Relaxed surfaces of GaNi8Co7 (Pmm2)

Miller indices refer to the conventional cell with roughly a = 3.5 Å, b = 3.5 Å, c = 14.2 Å. A slab's termination, or an adsorbate's site, needn't be the most stable one. Unless it was free, the lattice is the bulk crystal's, which may come from another functional.

A (001) slab (7 Co, 1 Ga and 8 Ni atoms, net moment 17.9 μB), relaxed in r2SCAN with the first 8 atoms held:
16
Lattice="3.4777 0 0 0 3.4901 0 0 0 26.3784" pbc="T T F"
Ni 1.739 0 10.529
Ni 0 1.745 10.521
Co 0 0 12.301
Co 1.739 1.745 12.304
Co 1.739 0 14.048
Ni 0 1.745 14.054
Co 0 0 15.811
Co 1.739 1.745 15.799
Ni 1.739 0 7.079
Ni 0 1.745 7.079
Co 0 0 8.737
Co 1.739 1.745 8.736
Ni 1.739 0 17.532
Ni 0 1.745 17.538
Ni 1.739 1.745 19.309
Ga 0 0 19.361

A (001) slab (7 Co, 1 Ga and 8 Ni atoms, net moment 17.8 μB), relaxed in r2SCAN with the first 8 atoms held:
16
Lattice="3.4777 0 0 0 3.4901 0 0 0 26.3814" pbc="T T F"
Co 0 0 10.573
Co 1.739 1.745 10.574
Ni 0 1.745 12.346
Ni 1.739 0 12.354
Co 0 0 14.127
Co 1.739 1.745 14.129
Co 1.739 0 15.873
Ni 0 1.745 15.879
Ga 0 0 7.016
Ni 1.739 1.745 7.068
Ni 1.739 0 8.844
Ni 0 1.745 8.844
Co 0 0 17.646
Co 1.739 1.745 17.648
Ni 1.739 0 19.313
Ni 0 1.745 19.311

A (114) slab (42 Co, 6 Ga and 48 Ni atoms, net moment 107.5 μB), relaxed in r2SCAN with the first 32 atoms held:
96
Lattice="4.9269 0 0 0.035 17.2695 0 0 0 24.1976" pbc="T T F"
Co 2.428 0.218 11.102
Co 4.892 0.216 11.101
Ni 1.201 2.358 11.09
Co 3.665 2.353 11.086
Co 2.437 4.504 11.081
Co 4.901 4.494 11.074
Ni 1.21 6.628 11.056
Ni 3.673 6.632 11.059
Ni 2.446 8.83 11.086
Ga 4.909 8.831 11.087
Ni 1.219 11.035 11.118
Ni 3.682 11.032 11.116
Co 2.455 13.161 11.096
Co 4.918 13.162 11.097
Ni 1.227 15.327 11.101
Ni 3.691 15.321 11.096
Co 1.192 0.948 13.109
Ni 3.656 0.953 13.113
Co 2.428 3.089 13.097
Co 4.892 3.099 13.104
Ni 1.201 5.226 13.082
Ni 3.665 5.222 13.079
Ga 2.437 7.426 13.11
Ni 4.901 7.424 13.109
Ni 1.21 9.626 13.139
Ni 3.673 9.629 13.141
Co 2.446 11.757 13.12
Co 4.909 11.756 13.119
Ni 1.219 13.915 13.12
Ni 3.682 13.922 13.124
Co 2.455 16.08 13.124
Co 4.918 16.082 13.125
Ga 4.921 11.668 6.892
Ni 1.224 5.181 7.029
Ni 1.209 0.87 7.111
Ni 3.673 0.861 7.103
Co 2.442 3.022 7.116
Co 4.904 3.027 7.116
Co 3.69 5.173 7.1
Co 2.445 7.343 7.102
Co 4.916 7.311 7.092
Ni 1.226 9.484 7.053
Ni 3.672 9.486 7.051
Ni 2.457 11.667 7.082
Ni 1.241 13.847 7.092
Ni 3.688 13.844 7.092
Co 2.47 15.963 7.13
Co 4.933 15.979 7.132
Co 1.207 3.763 9.035
Co 2.448 5.906 9.016
Co 4.912 5.911 9.02
Ni 3.679 8.047 9.033
Ni 1.218 8.051 9.034
Ni 4.914 10.256 9.043
Co 2.44 1.616 9.06
Co 4.898 1.621 9.063
Ni 3.67 3.759 9.071
Ga 2.452 10.247 9.081
Ni 1.216 12.43 9.087
Ni 3.699 12.432 9.088
Co 4.927 14.549 9.071
Co 2.463 14.553 9.074
Ni 1.24 16.718 9.089
Ni 3.695 16.721 9.091
Co 2.419 1.696 15.149
Co 4.889 1.687 15.141
Ni 1.204 3.82 15.114
Ni 3.65 3.824 15.113
Ga 4.895 6.008 15.117
Co 2.435 10.358 15.149
Ni 1.212 12.517 15.132
Ni 3.674 12.518 15.135
Ni 1.219 16.828 15.125
Ni 2.431 6 15.152
Ni 1.203 8.214 15.164
Ni 3.669 8.213 15.162
Co 4.905 10.349 15.156
Co 2.447 14.69 15.168
Co 4.912 14.693 15.169
Co 3.685 16.813 15.16
Co 2.414 0.266 17.08
Co 4.88 0.286 17.087
Ni 1.18 2.413 17.124
Ni 3.658 2.404 17.114
Ni 4.889 4.59 17.12
Ni 1.192 6.777 17.136
Ni 3.67 6.78 17.136
Co 4.899 8.937 17.093
Co 2.434 8.964 17.103
Ni 1.204 11.109 17.119
Ni 3.668 11.106 17.114
Co 2.448 13.256 17.085
Co 4.897 13.259 17.085
Co 1.213 15.403 17.097
Ni 3.676 15.394 17.172
Ga 2.427 4.591 17.304

A (112) slab (35 Co, 5 Ga and 40 Ni atoms, net moment 90.3 μB), relaxed in r2SCAN with the first 32 atoms held:
80
Lattice="4.9269 0 0 0.0175 15.0137 0 0 0 25.0797" pbc="T T F"
Ni 1.21 3.02 10.509
Ni 3.673 3.013 10.507
Ni 1.219 10.457 10.485
Ni 3.682 10.453 10.483
Co 2.437 0.933 11.088
Co 4.901 0.935 11.089
Co 2.446 8.403 11.075
Co 4.909 8.415 11.079
Co 1.21 6.345 11.664
Ni 3.673 6.35 11.666
Ni 1.219 13.905 11.683
Ni 3.682 13.902 11.682
Ni 2.446 11.773 12.246
Ga 4.909 11.775 12.247
Co 2.437 4.29 12.254
Co 4.901 4.293 12.255
Ni 1.201 2.204 12.834
Ni 3.665 2.212 12.836
Ni 1.21 9.644 12.81
Ni 3.673 9.649 12.812
Co 2.428 0.126 13.416
Co 4.892 0.125 13.415
Co 2.437 7.606 13.406
Co 4.901 7.595 13.402
Ni 1.201 5.542 13.993
Co 3.665 5.536 13.991
Ni 1.21 13.093 14.009
Ni 3.673 13.097 14.01
Co 2.428 3.485 14.582
Co 4.892 3.482 14.581
Ga 2.437 10.966 14.574
Ni 4.901 10.965 14.573
Co 1.22 7.921 7.141
Ni 3.682 7.949 7.09
Ni 1.203 0.454 7.16
Ni 3.676 0.451 7.158
Ga 4.919 13.325 7.443
Co 2.448 5.919 7.679
Co 4.912 5.922 7.677
Ni 2.457 13.412 7.653
Ni 1.212 3.821 8.209
Ni 3.677 3.827 8.213
Ni 1.232 11.295 8.182
Ni 3.672 11.293 8.175
Co 4.916 9.222 8.712
Co 2.444 9.251 8.719
Co 2.442 1.785 8.753
Co 4.906 1.755 8.774
Co 3.68 7.164 9.334
Ni 1.217 7.165 9.371
Ni 1.215 14.711 9.374
Ni 3.696 14.714 9.374
Co 2.441 5.091 9.913
Co 4.909 5.091 9.915
Ga 2.452 12.579 9.938
Ni 4.913 12.585 9.887
Ni 1.196 1.404 15.143
Ni 3.653 1.398 15.141
Ni 1.199 8.86 15.136
Ni 3.672 8.857 15.136
Co 2.439 6.788 15.727
Co 4.891 6.797 15.737
Co 2.437 14.323 15.737
Co 4.905 14.324 15.737
Co 1.198 4.708 16.349
Ni 3.66 4.695 16.379
Ni 1.204 12.228 16.383
Ni 3.672 12.227 16.382
Co 2.415 2.661 16.831
Co 4.891 2.655 16.823
Ni 2.437 10.138 16.885
Ga 4.9 10.181 17.046
Ni 1.191 0.605 17.427
Ni 3.65 0.61 17.425
Ni 1.209 8.052 17.429
Ni 3.656 8.059 17.441
Co 4.896 6.038 17.919
Co 2.43 6.053 17.917
Co 2.439 13.601 17.936
Co 4.901 13.592 17.908

A (111) slab (35 Co, 5 Ga and 40 Ni atoms, net moment 90.3 μB), relaxed in r2SCAN with the first 28 atoms held:
80
Lattice="4.9269 0 0 -2.4547 14.3947 0 0 0 25.8396" pbc="T T F"
Co -1.245 8.093 10.95
Ni 1.219 8.099 10.951
Co -0.018 2.66 11.256
Co 2.446 2.661 11.256
Ni -1.245 11.535 11.547
Ni 1.219 11.54 11.548
Co -0.018 6.161 11.864
Co 2.446 6.164 11.865
Ni 1.21 0.737 12.172
Ni 3.673 0.741 12.173
Co -0.018 9.62 12.465
Co 2.446 9.608 12.463
Ni 1.21 4.204 12.774
Ni 3.673 4.196 12.773
Ga -0.018 13.124 13.074
Ni 2.446 13.123 13.073
Ni -1.254 7.678 13.378
Co 1.21 7.672 13.377
Co -0.026 2.24 13.683
Co 2.437 2.238 13.683
Ni -1.254 11.118 13.975
Ni 1.21 11.113 13.975
Co -0.026 5.742 14.292
Co 2.437 5.74 14.291
Ni 1.201 0.319 14.6
Ni 3.665 0.316 14.599
Co -0.026 9.186 14.89
Co 2.437 9.198 14.892
Co -0.01 6.932 7.175
Co 2.45 6.934 7.17
Ni 1.22 1.575 7.446
Ni 3.673 1.579 7.447
Co 2.447 10.409 7.734
Co -0.006 10.423 7.758
Ni 1.222 5.001 7.973
Ni 3.683 4.989 7.965
Ga -0.007 13.913 8.065
Ni 2.456 14.021 8.237
Ni -1.243 8.512 8.49
Co 1.219 8.509 8.5
Co -0.013 3.101 8.843
Co 2.45 3.069 8.874
Ni -1.246 12.023 9.048
Ni 1.221 12.015 9.052
Co -0.02 6.549 9.446
Co 2.454 6.552 9.445
Ni 1.22 1.147 9.768
Ni 3.673 1.146 9.767
Co -0.014 10.047 10.04
Co 2.456 10.061 10.03
Ni 1.216 4.606 10.379
Ni 3.679 4.608 10.379
Ni -0.01 13.545 10.626
Ga 2.453 13.532 10.655
Ni 1.203 3.793 15.177
Ni 3.666 3.79 15.172
Ni -0.024 12.697 15.52
Ga 2.439 12.708 15.497
Co 3.669 7.249 15.802
Ni 1.205 7.253 15.77
Co -0.036 1.829 16.102
Co 2.434 1.832 16.105
Ni -1.255 10.698 16.381
Ni 1.198 10.696 16.382
Co -0.028 5.317 16.733
Co 2.429 5.321 16.733
Ni -1.255 14.244 17.081
Ni 1.208 14.245 17.082
Co -0.033 8.738 17.313
Co 2.43 8.72 17.344
Ni 1.198 3.379 17.582
Ni 3.663 3.382 17.585
Ni 2.44 12.236 17.913
Co 1.196 6.842 18.095
Ga -0.026 12.347 18.071
Ni 3.66 6.825 18.163
Co 2.432 1.445 18.364
Co -0.032 1.461 18.386
Ni -1.26 10.291 18.705
Ni 1.194 10.295 18.694
